Relaxed structures: Fm-3m RbBr(110) on Ia-3 Sc2O3(110)

2 cells of RbBr(110) on 1 of Sc2O3(110), with [1-12] along [1-1-1]; the film is strained by +1.5% and +1.5% in the plane and −1.1% along its normal. The learned potential PET-MAD placed the film on the substrate, for up to three pairs of terminations. DFT then relaxed up to 6 Å on each side of the interface, with the rest of the substrate held and the rest of the film rigid, and the same atoms of each slab alone.

The interface (16 Br, 72 O, 16 Rb and 48 Sc atoms), relaxed in r2SCAN+rVV10:
152
Lattice="8.5228 0 0 -2.8409 8.0354 0 0 0 51.84" pbc="T T F"
O 5.066 3.939 6.738
O 7.678 1.97 6.819
O 3.161 1.71 6.971
Sc 1.154 2.233 6.992
O 2.603 6.439 6.953
Sc 7.046 3.997 7.161
Sc 1.405 8.003 7.174
O 0.702 4.106 7.3
Sc 4.493 5.791 7.327
O -1.932 6.009 7.321
Sc 4.391 2.844 8.332
O 5.226 0.878 8.625
O 0.933 1.186 8.647
Sc 1.641 5.304 8.641
O 0.416 7.025 8.567
Sc 7.297 1.265 8.724
O 6.461 3.25 8.928
O 3.645 4.728 8.87
O 4.749 7.262 8.885
Sc -1.66 7.117 8.974
O 0.826 4.019 10.131
O 3.503 2.229 10.205
Sc 4.036 0.143 10.268
O 6.346 5.679 10.415
Sc 1.421 2.01 10.506
Sc 4.25 6.023 10.489
O 2.167 6.352 10.53
O 7.85 1.783 10.73
Sc -1.213 3.865 10.729
O -0.802 8.019 10.8
O 4.864 0.724 12.042
Sc 1.623 4.879 11.952
O 4.864 7.308 12.037
O 3.78 4.787 12.111
Sc 4.059 2.727 12.2
Sc -1.623 6.744 12.2
O 6.095 3.15 12.29
Sc 6.9 1.148 12.449
O 1.902 2.818 12.359
O -0.413 5.013 12.364
O -0.671 7.935 13.618
O 1.902 5.987 13.692
Sc 4.059 6.17 13.692
Sc 4.261 0 13.94
O -0.413 2.155 13.866
Sc -1.421 4.018 13.94
O 6.095 5.88 14.014
Sc 1.623 1.865 14.188
O 3.78 2.048 14.188
O 6.353 0.101 14.262
Sc -1.218 6.888 15.432
O 6.095 3.023 15.516
O 3.78 5.217 15.521
O -0.413 4.885 15.59
Sc 7.305 1.291 15.68
Sc 1.623 5.309 15.68
O 0.818 0.727 15.843
O 1.902 3.248 15.77
O 0.818 7.311 15.838
Sc 4.059 3.157 15.928
O 3.659 8.032 17.098
Sc 6.9 4.161 17.171
O -2.17 6.255 17.171
O 3.512 1.679 17.346
Sc 1.421 2.009 17.42
Sc 4.261 6.027 17.42
O -0.671 2.338 17.493
O 4.864 4.021 17.742
O 2.17 5.798 17.668
Sc 1.623 7.892 17.668
Sc 7.305 0.861 18.911
O 2.023 3.291 18.996
O -0.818 4.742 19.001
O 0.939 0.77 19.069
Sc 4.059 2.727 19.159
Sc -1.623 6.744 19.159
O 0.413 7.168 19.249
O 5.269 0.995 19.323
O 4.743 6.836 19.318
Sc 1.218 5.165 19.408
O 5.01 3.917 20.577
O 7.584 1.969 20.651
Sc 1.218 2.152 20.651
O 2.428 6.173 20.825
Sc 4.261 0 20.899
Sc -1.421 4.018 20.899
O 3.254 1.862 20.973
Sc 4.464 5.883 21.147
O -1.902 6.066 21.147
O 0.671 4.119 21.221
Sc 4.481 2.882 22.348
O 5.277 0.859 22.538
O 0.937 1.198 22.475
O 0.403 7.037 22.467
Sc 7.301 1.295 22.618
Sc 1.633 5.293 22.646
O 4.741 7.279 22.697
O 6.516 3.301 22.798
O 3.657 4.753 22.784
Sc -1.644 7.2 22.809
O 3.446 2.184 23.972
Sc 4.061 0.107 24.116
O 0.85 3.994 24.114
O 6.33 5.694 24.221
Sc 1.393 2.008 24.419
Sc 4.188 6.058 24.441
O 2.14 6.35 24.45
O 7.838 1.757 24.613
O 2.03 0.001 24.736
Sc -1.219 3.869 24.692
Sc 4.048 2.745 25.782
O 3.734 4.709 25.823
Sc -1.673 6.678 25.829
O 4.81 0.776 25.93
Sc 1.644 4.793 25.901
O 4.944 7.33 25.992
O 6.067 3.082 26.056
Sc 6.759 1.103 26.205
O 2.033 2.734 26.25
O -0.389 5.221 26.233
Rb 2.63 0.556 28.257
Rb 5.319 4.617 28.325
Br 2.196 6.165 28.416
Br -0.592 1.874 28.528
Br 3.864 2.396 30.656
Rb 0.846 4.185 30.686
Br -1.804 6.423 30.704
Rb 6.524 0.113 30.837
Rb 2.334 0.241 33.151
Br -0.507 2.25 33.151
Rb 5.175 4.259 33.151
Br 2.334 6.268 33.151
Rb 6.596 0.241 35.548
Br 3.755 2.25 35.548
Rb 0.914 4.259 35.548
Br -1.927 6.268 35.548
Rb 2.334 0.241 37.946
Br -0.507 2.25 37.946
Rb 5.175 4.259 37.946
Br 2.334 6.268 37.946
Rb 6.596 0.241 40.343
Br 3.755 2.25 40.343
Rb 0.914 4.259 40.343
Br -1.927 6.268 40.343
Rb 2.343 0.241 42.781
Br -0.503 2.248 42.791
Rb 5.184 4.259 42.781
Br 2.338 6.265 42.791
Rb 6.6 0.237 45.056
Br 3.766 2.252 45.069
Rb 0.918 4.255 45.056
Br -1.916 6.27 45.069

The strained slab of Fm-3m RbBr(110) alone (16 Br and 16 Rb atoms), relaxed in r2SCAN+rVV10:
32
Lattice="8.5228 0 0 -2.8409 8.0354 0 0 0 30.24" pbc="T T F"
Rb 2.338 0.249 6.827
Br -0.502 2.253 6.787
Rb 5.175 4.266 6.826
Br 2.338 6.279 6.796
Rb 6.595 0.244 9.083
Br 3.753 2.257 9.099
Rb 0.909 4.258 9.08
Br -1.928 6.281 9.097
Rb 2.328 0.251 11.535
Br -0.513 2.26 11.535
Rb 5.169 4.269 11.535
Br 2.328 6.278 11.535
Rb 6.589 0.251 13.932
Br 3.748 2.26 13.932
Rb 0.907 4.269 13.932
Br -1.934 6.278 13.932
Rb 2.328 0.251 16.329
Br -0.513 2.26 16.329
Rb 5.169 4.269 16.329
Br 2.328 6.278 16.329
Rb 6.589 0.251 18.727
Br 3.748 2.26 18.727
Rb 0.907 4.269 18.727
Br -1.934 6.278 18.727
Rb 2.337 0.252 21.165
Br -0.51 2.258 21.175
Rb 5.178 4.269 21.165
Br 2.331 6.276 21.175
Rb 6.594 0.247 23.439
Rb 0.912 4.265 23.439
Br 3.759 2.263 23.453
Br -1.923 6.28 23.453

The interface (16 Br, 72 O, 16 Rb and 48 Sc atoms), relaxed in r2SCAN+rVV10:
152
Lattice="8.5228 0 0 -2.8409 8.0354 0 0 0 51.84" pbc="T T F"
O 0.885 1.275 6.748
O 0.315 6.831 6.742
O 5.252 0.991 6.833
Sc 4.626 2.942 6.864
O 3.568 4.7 6.905
Sc 7.327 1.28 7.049
Sc 1.642 5.369 7.026
O 6.525 3.292 7.061
O 4.826 7.355 7.105
Sc -1.615 7.319 7.193
Sc 4.08 0.155 8.247
O 0.819 4.048 8.228
O 3.53 2.274 8.387
O 6.374 5.714 8.537
Sc 4.32 6.022 8.487
Sc 1.431 2.044 8.551
O 2.201 6.366 8.654
Sc -1.215 3.912 8.848
O 2.016 0.049 8.907
O -0.637 1.825 8.916
O 4.854 0.717 10.149
Sc 1.647 4.875 10.119
O 3.778 4.79 10.236
O 4.861 7.302 10.165
Sc -1.639 6.75 10.336
Sc 4.061 2.735 10.362
O 6.09 3.157 10.419
O 1.902 2.85 10.495
O -0.4 5.02 10.494
Sc 6.887 1.134 10.586
O -0.671 7.935 11.731
O 1.902 5.987 11.805
Sc 4.059 6.17 11.805
O -0.413 2.155 11.979
Sc 4.261 0 12.053
Sc -1.421 4.018 12.053
O 6.095 5.88 12.127
Sc 1.623 1.865 12.301
O 3.78 2.048 12.301
O 6.353 0.101 12.375
Sc -1.218 6.888 13.544
O 6.095 3.023 13.629
O 3.78 5.217 13.634
O -0.413 4.885 13.703
Sc 7.305 1.291 13.793
Sc 1.623 5.309 13.793
O 1.902 3.248 13.883
O 0.818 0.727 13.956
Sc 4.059 3.157 14.041
O 0.818 7.311 13.951
O 3.659 8.032 15.21
Sc 6.9 4.161 15.284
O -2.17 6.255 15.284
O 3.512 1.679 15.459
Sc 1.421 2.009 15.532
Sc 4.261 6.027 15.532
O -0.671 2.338 15.606
O 2.17 5.798 15.781
Sc 1.623 7.892 15.781
O 4.864 4.021 15.854
Sc 7.305 0.861 17.024
O 2.023 3.291 17.108
O -0.818 4.742 17.114
O 0.939 0.77 17.182
Sc 4.059 2.727 17.272
Sc -1.623 6.744 17.272
O 5.269 0.995 17.436
O 4.743 6.836 17.43
O 0.413 7.168 17.362
Sc 1.218 5.165 17.52
O 5.01 3.917 18.69
O 7.584 1.969 18.763
Sc 1.218 2.152 18.763
O 2.428 6.173 18.938
Sc 4.261 0 19.012
Sc -1.421 4.018 19.012
O 3.254 1.862 19.085
O 0.671 4.119 19.334
Sc 4.464 5.883 19.26
O -1.902 6.066 19.26
Sc 4.464 2.87 20.503
O 0.939 1.2 20.593
O 0.413 7.04 20.588
O 5.269 0.867 20.662
Sc 7.305 1.291 20.752
Sc 1.623 5.309 20.752
O 4.743 7.266 20.841
O 6.5 3.294 20.91
O 3.659 4.745 20.915
Sc -1.623 7.174 21
Sc 4.051 0.151 22.203
O 3.503 2.242 22.224
O 0.823 4.017 22.153
O 6.341 5.704 22.421
Sc 1.423 2.002 22.478
Sc 4.266 6.038 22.496
O 2.174 6.369 22.544
O 7.866 1.781 22.745
Sc -1.189 3.879 22.664
O -0.822 8.031 22.812
O 4.952 0.787 23.956
Sc 1.671 4.906 23.985
O 3.776 4.798 24.123
O 4.86 7.31 24.133
Sc 4.052 2.758 24.23
O 6.128 3.151 24.279
O -0.403 5.045 24.333
Sc -1.658 6.756 24.303
O 1.915 2.807 24.37
Sc 6.99 1.164 24.596
O 1.882 6.056 25.622
O -0.666 7.952 25.609
Sc 4.31 0.021 25.655
Sc -1.392 4.063 25.686
Sc 4.016 6.21 25.764
O -0.362 2.319 25.957
O 5.994 5.643 25.991
Sc 1.717 1.755 26.108
O 3.763 1.982 26.137
O 6.256 0.091 26.254
Rb 6.218 1.995 28.294
Br 3.522 4.742 28.271
Rb 0.462 6.338 28.331
Br 0.944 0.733 28.614
Br -0.835 4.375 30.641
Rb 4.984 6.56 30.698
Br 4.855 0.359 30.773
Rb 2.218 2.667 30.819
Br 0.683 0.505 33.163
Rb 6.365 2.514 33.163
Br 3.525 4.523 33.163
Rb 0.683 6.532 33.163
Br 4.945 0.505 35.56
Rb 2.104 2.514 35.56
Br -0.737 4.523 35.56
Rb 4.945 6.532 35.56
Br 0.683 0.505 37.958
Rb 6.365 2.514 37.958
Br 3.525 4.523 37.958
Rb 0.683 6.532 37.958
Br 4.945 0.505 40.355
Rb 2.104 2.514 40.355
Br -0.737 4.523 40.355
Rb 4.945 6.532 40.355
Br 0.687 0.503 42.803
Rb 6.374 2.514 42.793
Br 3.528 4.521 42.803
Rb 0.692 6.532 42.793
Br 4.956 0.508 45.081
Rb 2.108 2.51 45.068
Br -0.726 4.526 45.081
Rb 4.949 6.528 45.068
